Relaxed crystal structures

NiMn2O6 (Pnnm), relaxed in r2SCAN+U:
{"group": "Pnnm", "cell": {"a": 4.272, "b": 4.412, "c": 8.59}, "sites": [["Ni", "2a", 0, 0, 0], ["Mn", "4e", 0, 0, 0.3339], ["O", "4g", 0.2807, 0.3235, 0], ["O", "8h", 0.2852, 0.3279, 0.3335]]}

NiMnO3 (Pnna), relaxed in r2SCAN+U:
{"group": "Pnna", "cell": {"a": 5.018, "b": 4.866, "c": 8.352}, "sites": [["Ni", "4c", 0.25, 0, 0.9083], ["Mn", "4c", 0.25, 0, 0.2707], ["O", "4d", 0.5434, 0.25, 0.25], ["O", "8e", 0.0998, 0.2176, 0.1014]]}

NiMnO3 (Pnnm), relaxed in r2SCAN+U:
{"group": "Pnnm", "cell": {"a": 4.813, "b": 4.854, "c": 8.647}, "sites": [["Ni", "4e", 0, 0, 0.3265], ["Mn", "2a", 0, 0, 0], ["Mn", "2d", 0.5, 0, 0], ["O", "4g", 0.2723, 0.3068, 0], ["O", "8h", 0.2467, 0.8515, 0.1487]]}

Ni3TeO6 (Pnnm), relaxed in r2SCAN+U:
{"group": "Pnnm", "cell": {"a": 5.077, "b": 4.796, "c": 8.915}, "sites": [["Ni", "4e", 0, 0, 0.3322], ["Te", "2a", 0, 0, 0], ["Ni", "2d", 0.5, 0, 0], ["O", "4g", 0.2633, 0.3171, 0], ["O", "8h", 0.2202, 0.8441, 0.1546]]}

BaNi2O3 (I41/amd), relaxed in r2SCAN+U:
{"group": "I4_1/amd", "origin": 2, "cell": {"a": 5.595, "c": 10.284}, "sites": [["Ni", "8c", 0, 0, 0], ["Ba", "4b", 0, 0.25, 0.375], ["O", "4a", 0, 0.75, 0.125], ["O", "8e", 0, 0.25, 0.1189]]}

NiTeO3 (Pnma), relaxed in r2SCAN:
{"group": "Pnma", "cell": {"a": 5.969, "b": 7.472, "c": 5.2}, "sites": [["Te", "4c", -0.0159, 0.25, 0.9837], ["Ni", "4b", 0, 0, 0.5], ["O", "4c", 0.0514, 0.25, 0.3435], ["O", "8d", 0.1809, 0.0619, 0.8576]]}

Ni2CrO5 (I41/amd), relaxed in HSE06:
{"group": "I4_1/amd", "origin": 2, "cell": {"a": 5.503, "c": 12.265}, "sites": [["Ni", "8c", 0, 0, 0], ["Cr", "4b", 0, 0.25, 0.375], ["O", "4a", 0, 0.75, 0.125], ["O", "16h", 0, 0.4971, 0.3023]]}
